Relaxed crystal structures

Ta11IrSi24 (C2), relaxed in r2SCAN:
{"group": "C2", "cell": {"a": 9.526, "b": 13.128, "c": 9.476, "beta": 119.85}, "sites": [["Ta", "2a", 0, 0, 0], ["Ta", "2a", 0, 0.5005, 0], ["Ta", "2b", 0, 0.0009, 0.5], ["Ta", "4c", 0.2488, 0.167, 0.248], ["Ta", "4c", 0.2491, 0.3345, 0.9961], ["Ta", "4c", 0.2492, 0.6658, 0.2528], ["Ta", "4c", 0.2492, 0.8343, 0.5007], ["Ir", "2b", 0, 0.5021, 0.5], ["Si", "4c", 0.0781, 0.333, 0.6662], ["Si", "4c", 0.0777, 0.6675, 0.4096], ["Si", "4c", 0.0797, 0.3337, 0.1716], ["Si", "4c", 0.0811, 0.1668, 0.4097], ["Si", "4c", 0.0806, 0.1672, 0.9093], ["Si", "4c", 0.0807, 0.6676, 0.9098], ["Si", "4c", 0.0805, 0.8336, 0.1716], ["Si", "4c", 0.0811, 0.8342, 0.6709], ["Si", "4c", 0.1507, 0.0007, 0.3259], ["Si", "4c", 0.1601, 0.0003, 0.83], ["Si", "4c", 0.1606, 0.4992, 0.3297], ["Si", "4c", 0.1607, 0.5018, 0.8311]]}

Ta11ReSi24 (C2), relaxed in r2SCAN:
{"group": "C2", "cell": {"a": 9.527, "b": 13.097, "c": 9.491, "beta": 119.88}, "sites": [["Ta", "2a", 0, 0, 0], ["Ta", "2a", 0, 0.5005, 0], ["Ta", "2b", 0, 0.0007, 0.5], ["Ta", "4c", 0.2481, 0.1678, 0.2478], ["Ta", "4c", 0.2494, 0.3342, 0.9977], ["Ta", "4c", 0.2495, 0.6664, 0.252], ["Ta", "4c", 0.2481, 0.8326, 0.5007], ["Re", "2b", 0, 0.5003, 0.5], ["Si", "4c", 0.0774, 0.3346, 0.6672], ["Si", "4c", 0.077, 0.6653, 0.4095], ["Si", "4c", 0.079, 0.3341, 0.1714], ["Si", "4c", 0.0793, 0.1666, 0.4081], ["Si", "4c", 0.0795, 0.1674, 0.909], ["Si", "4c", 0.0794, 0.6672, 0.9081], ["Si", "4c", 0.0798, 0.8338, 0.172], ["Si", "4c", 0.0793, 0.8335, 0.6698], ["Si", "4c", 0.1593, 0.0003, 0.3298], ["Si", "4c", 0.1587, 0.0002, 0.8292], ["Si", "4c", 0.1589, 0.4995, 0.3315], ["Si", "4c", 0.1586, 0.501, 0.8273]]}

LiTa11Si24 (C2), relaxed in r2SCAN:
{"group": "C2", "cell": {"a": 9.535, "b": 13.165, "c": 9.507, "beta": 119.9}, "sites": [["Li", "2a", 0, 0, 0], ["Ta", "2a", 0, 0.5008, 0], ["Ta", "2b", 0, 0.0001, 0.5], ["Ta", "2b", 0, 0.4998, 0.5], ["Ta", "4c", 0.2489, 0.166, 0.7518], ["Ta", "4c", 0.2489, 0.333, 0.9992], ["Ta", "4c", 0.2487, 0.668, 0.7493], ["Ta", "4c", 0.2495, 0.8344, 0.4972], ["Si", "4c", 0.0791, 0.1661, 0.9187], ["Si", "4c", 0.0795, 0.667, 0.9086], ["Si", "4c", 0.0797, 0.3343, 0.1711], ["Si", "4c", 0.08, 0.3337, 0.6721], ["Si", "4c", 0.0803, 0.8333, 0.6708], ["Si", "4c", 0.08, 0.834, 0.1609], ["Si", "4c", 0.0811, 0.1678, 0.4106], ["Si", "4c", 0.0807, 0.6663, 0.4079], ["Si", "4c", 0.154, 0.9994, 0.8297], ["Si", "4c", 0.1546, 0.0014, 0.3249], ["Si", "4c", 0.157, 0.5007, 0.829], ["Si", "4c", 0.1591, 0.5001, 0.3293]]}

MgTa11Si24 (C2), relaxed in r2SCAN:
{"group": "C2", "cell": {"a": 9.554, "b": 13.197, "c": 9.542, "beta": 119.93}, "sites": [["Mg", "2a", 0, 0, 0], ["Ta", "2a", 0, 0.5005, 0], ["Ta", "2b", 0, 0.4995, 0.5], ["Ta", "2b", 0, 0.9995, 0.5], ["Ta", "4c", 0.2485, 0.1654, 0.7506], ["Ta", "4c", 0.2495, 0.8338, 0.0011], ["Ta", "4c", 0.2496, 0.6671, 0.7505], ["Ta", "4c", 0.2496, 0.8337, 0.4984], ["Si", "4c", 0.0796, 0.3331, 0.6712], ["Si", "4c", 0.0802, 0.3342, 0.1712], ["Si", "4c", 0.0799, 0.6665, 0.9091], ["Si", "4c", 0.0812, 0.1674, 0.4109], ["Si", "4c", 0.0809, 0.1697, 0.915], ["Si", "4c", 0.0806, 0.666, 0.4084], ["Si", "4c", 0.0806, 0.8324, 0.6704], ["Si", "4c", 0.0817, 0.8303, 0.1665], ["Si", "4c", 0.1531, 0.5002, 0.8264], ["Si", "4c", 0.1563, 0.9987, 0.8265], ["Si", "4c", 0.1575, 0.0012, 0.3303], ["Si", "4c", 0.1591, 0.4997, 0.3294]]}

Ta11WSi24 (C2), relaxed in r2SCAN:
{"group": "C2", "cell": {"a": 9.538, "b": 13.098, "c": 9.521, "beta": 119.93}, "sites": [["Ta", "2a", 0, 0, 0], ["Ta", "2a", 0, 0.5002, 0], ["Ta", "2b", 0, 0.0001, 0.5], ["Ta", "4c", 0.249, 0.1673, 0.2491], ["Ta", "4c", 0.2491, 0.8325, 0.5004], ["Ta", "4c", 0.2497, 0.3336, 0.999], ["Ta", "4c", 0.2497, 0.6665, 0.2511], ["W", "2b", 0, 0.4999, 0.5], ["Si", "4c", 0.078, 0.3343, 0.669], ["Si", "4c", 0.0778, 0.6653, 0.4088], ["Si", "4c", 0.0791, 0.1664, 0.4079], ["Si", "4c", 0.0791, 0.167, 0.9084], ["Si", "4c", 0.0788, 0.3337, 0.1711], ["Si", "4c", 0.079, 0.6668, 0.9079], ["Si", "4c", 0.0794, 0.8335, 0.1716], ["Si", "4c", 0.0789, 0.8332, 0.6703], ["Si", "4c", 0.1585, 0, 0.8292], ["Si", "4c", 0.1585, 0.4996, 0.3306], ["Si", "4c", 0.1584, 0.5004, 0.8278], ["Si", "4c", 0.1601, 0.9999, 0.3301]]}

LiTa11Si24 (C2), relaxed in PBEsol:
{"group": "C2", "cell": {"a": 9.499, "b": 13.158, "c": 9.474, "beta": 119.9}, "sites": [["Li", "2a", 0, 0, 0], ["Ta", "2a", 0, 0.5008, 0], ["Ta", "2b", 0, 0.0001, 0.5], ["Ta", "2b", 0, 0.4998, 0.5], ["Ta", "4c", 0.2489, 0.1661, 0.7518], ["Ta", "4c", 0.249, 0.333, 0.9993], ["Ta", "4c", 0.2489, 0.6679, 0.7493], ["Ta", "4c", 0.2494, 0.8344, 0.4971], ["Si", "4c", 0.0796, 0.1658, 0.9188], ["Si", "4c", 0.08, 0.3343, 0.1707], ["Si", "4c", 0.0805, 0.3337, 0.6716], ["Si", "4c", 0.0798, 0.667, 0.9094], ["Si", "4c", 0.0802, 0.8342, 0.1611], ["Si", "4c", 0.0813, 0.1678, 0.4112], ["Si", "4c", 0.0811, 0.6663, 0.4088], ["Si", "4c", 0.0807, 0.8334, 0.6704], ["Si", "4c", 0.1564, 0.0014, 0.3258], ["Si", "4c", 0.156, 0.9994, 0.8305], ["Si", "4c", 0.1585, 0.5006, 0.8296], ["Si", "4c", 0.16, 0.5001, 0.3297]]}

Ta11WSi24 (C2), relaxed in PBEsol:
{"group": "C2", "cell": {"a": 9.505, "b": 13.094, "c": 9.49, "beta": 119.95}, "sites": [["Ta", "2a", 0, 0, 0], ["Ta", "2a", 0, 0.5002, 0], ["Ta", "2b", 0, 0, 0.5], ["Ta", "4c", 0.2491, 0.1673, 0.2491], ["Ta", "4c", 0.249, 0.8326, 0.5004], ["Ta", "4c", 0.2497, 0.3337, 0.999], ["Ta", "4c", 0.2498, 0.6666, 0.2511], ["W", "2b", 0, 0.4999, 0.5], ["Si", "4c", 0.0785, 0.6653, 0.4096], ["Si", "4c", 0.0794, 0.3337, 0.1706], ["Si", "4c", 0.0786, 0.3343, 0.6688], ["Si", "4c", 0.0795, 0.8332, 0.6699], ["Si", "4c", 0.0796, 0.1664, 0.409], ["Si", "4c", 0.0796, 0.167, 0.9093], ["Si", "4c", 0.0796, 0.6668, 0.909], ["Si", "4c", 0.0798, 0.8335, 0.171], ["Si", "4c", 0.1593, 0.0001, 0.8296], ["Si", "4c", 0.1593, 0.4996, 0.3309], ["Si", "4c", 0.1592, 0.5004, 0.8284], ["Si", "4c", 0.1611, 1, 0.3306]]}

Ta11PdSi24 (C2), relaxed in r2SCAN:
{"group": "C2", "cell": {"a": 9.532, "b": 13.189, "c": 9.483, "beta": 119.81}, "sites": [["Ta", "2a", 0, 0, 0], ["Ta", "2a", 0, 0.5004, 0], ["Ta", "2b", 0, 0.0011, 0.5], ["Ta", "4c", 0.2488, 0.6655, 0.2526], ["Ta", "4c", 0.2495, 0.1677, 0.2484], ["Ta", "4c", 0.2495, 0.3344, 0.9964], ["Ta", "4c", 0.2496, 0.3349, 0.4991], ["Pd", "2b", 0, 0.502, 0.5], ["Si", "4c", 0.0782, 0.6699, 0.4117], ["Si", "4c", 0.0794, 0.331, 0.6654], ["Si", "4c", 0.0797, 0.3336, 0.1711], ["Si", "4c", 0.0809, 0.1666, 0.9089], ["Si", "4c", 0.0808, 0.668, 0.9102], ["Si", "4c", 0.0814, 0.834, 0.172], ["Si", "4c", 0.0811, 0.8351, 0.6711], ["Si", "4c", 0.0821, 0.1666, 0.4105], ["Si", "4c", 0.1499, 0.001, 0.3251], ["Si", "4c", 0.1599, 0.0004, 0.83], ["Si", "4c", 0.1611, 0.4988, 0.3277], ["Si", "4c", 0.1623, 0.5024, 0.8344]]}

Ta11InSi24 (C2), relaxed in r2SCAN:
{"group": "C2", "cell": {"a": 9.576, "b": 13.289, "c": 9.539, "beta": 119.87}, "sites": [["Ta", "2a", 0, 0, 0], ["Ta", "2a", 0, 0.4994, 0], ["Ta", "2b", 0, 0.0003, 0.5], ["Ta", "4c", 0.2471, 0.6641, 0.2507], ["Ta", "4c", 0.248, 0.3353, 0.5019], ["Ta", "4c", 0.2499, 0.1675, 0.2518], ["Ta", "4c", 0.2497, 0.3335, 0.9978], ["In", "2b", 0, 0.4995, 0.5], ["Si", "4c", 0.0799, 0.3319, 0.17], ["Si", "4c", 0.0802, 0.8329, 0.1701], ["Si", "4c", 0.0808, 0.1663, 0.9085], ["Si", "4c", 0.0811, 0.6678, 0.9109], ["Si", "4c", 0.0814, 0.8349, 0.6722], ["Si", "4c", 0.0821, 0.1659, 0.4113], ["Si", "4c", 0.0822, 0.6752, 0.4134], ["Si", "4c", 0.0833, 0.3248, 0.6708], ["Si", "4c", 0.1443, 0.0002, 0.3216], ["Si", "4c", 0.1598, 0.9998, 0.8303], ["Si", "4c", 0.1634, 0.4965, 0.3225], ["Si", "4c", 0.166, 0.5037, 0.8424]]}

Ta11GaSi24 (C2), relaxed in r2SCAN:
{"group": "C2", "cell": {"a": 9.556, "b": 13.214, "c": 9.483, "beta": 119.72}, "sites": [["Ta", "2a", 0, 0, 0], ["Ta", "2a", 0, 0.5, 0], ["Ta", "2b", 0, 0.0007, 0.5], ["Ta", "4c", 0.2473, 0.6652, 0.2515], ["Ta", "4c", 0.2492, 0.334, 0.5019], ["Ta", "4c", 0.249, 0.168, 0.2509], ["Ta", "4c", 0.2492, 0.3341, 0.997], ["Ga", "2b", 0, 0.4982, 0.5], ["Si", "4c", 0.0802, 0.3327, 0.1711], ["Si", "4c", 0.0786, 0.8327, 0.1702], ["Si", "4c", 0.081, 0.1667, 0.9083], ["Si", "4c", 0.0816, 0.6678, 0.9103], ["Si", "4c", 0.0809, 0.8347, 0.6719], ["Si", "4c", 0.0798, 0.1668, 0.4095], ["Si", "4c", 0.08, 0.6705, 0.4163], ["Si", "4c", 0.0819, 0.3294, 0.666], ["Si", "4c", 0.1482, 0.0004, 0.324], ["Si", "4c", 0.1597, 1, 0.8297], ["Si", "4c", 0.1602, 0.4982, 0.3281], ["Si", "4c", 0.1621, 0.5025, 0.8334]]}

CaTa11Si24 (C2), relaxed in r2SCAN:
{"group": "C2", "cell": {"a": 9.595, "b": 13.242, "c": 9.601, "beta": 119.9}, "sites": [["Ca", "2a", 0, 0, 0], ["Ta", "2a", 0, 0.4999, 0], ["Ta", "2b", 0, 0.0008, 0.5], ["Ta", "2b", 0, 0.5009, 0.5], ["Ta", "4c", 0.0003, 0.335, 0.749], ["Ta", "4c", 0.0001, 0.8328, 0.7494], ["Ta", "4c", 0.2488, 0.1663, 0.9992], ["Ta", "4c", 0.2497, 0.1672, 0.4998], ["Si", "4c", 0.0874, 0.1725, 0.1695], ["Si", "4c", 0.0892, 0.6678, 0.6693], ["Si", "4c", 0.0908, 0.167, 0.6708], ["Si", "4c", 0.0912, 0.6656, 0.1714], ["Si", "4c", 0.1656, 0.502, 0.8235], ["Si", "4c", 0.1692, 0.333, 0.5887], ["Si", "4c", 0.1693, 0.8279, 0.0879], ["Si", "4c", 0.171, 0.3342, 0.0902], ["Si", "4c", 0.1709, 0.5008, 0.3293], ["Si", "4c", 0.1718, 0.8346, 0.5918], ["Si", "4c", 0.1735, 0.0001, 0.8256], ["Si", "4c", 0.1756, 0.9989, 0.3348]]}

SrTa11Si24 (C2), relaxed in r2SCAN:
{"group": "C2", "cell": {"a": 9.631, "b": 13.316, "c": 9.641, "beta": 119.88}, "sites": [["Sr", "2a", 0, 0, 0], ["Ta", "2a", 0, 0.5001, 0], ["Ta", "2b", 0, 0.0007, 0.5], ["Ta", "2b", 0, 0.5011, 0.5], ["Ta", "4c", 0, 0.8321, 0.2518], ["Ta", "4c", 0.001, 0.3359, 0.7488], ["Ta", "4c", 0.2487, 0.1661, 0.9991], ["Ta", "4c", 0.2492, 0.1676, 0.4995], ["Si", "4c", 0.0887, 0.1767, 0.1713], ["Si", "4c", 0.0888, 0.6682, 0.6681], ["Si", "4c", 0.0899, 0.167, 0.6705], ["Si", "4c", 0.0911, 0.6649, 0.1723], ["Si", "4c", 0.1583, 0.5042, 0.8197], ["Si", "4c", 0.1682, 0.3327, 0.588], ["Si", "4c", 0.1714, 0.335, 0.0888], ["Si", "4c", 0.1713, 0.501, 0.3297], ["Si", "4c", 0.1707, 0.8239, 0.0896], ["Si", "4c", 0.1723, 0.8349, 0.5922], ["Si", "4c", 0.1753, 0.0002, 0.8229], ["Si", "4c", 0.1787, 0.9972, 0.3422]]}
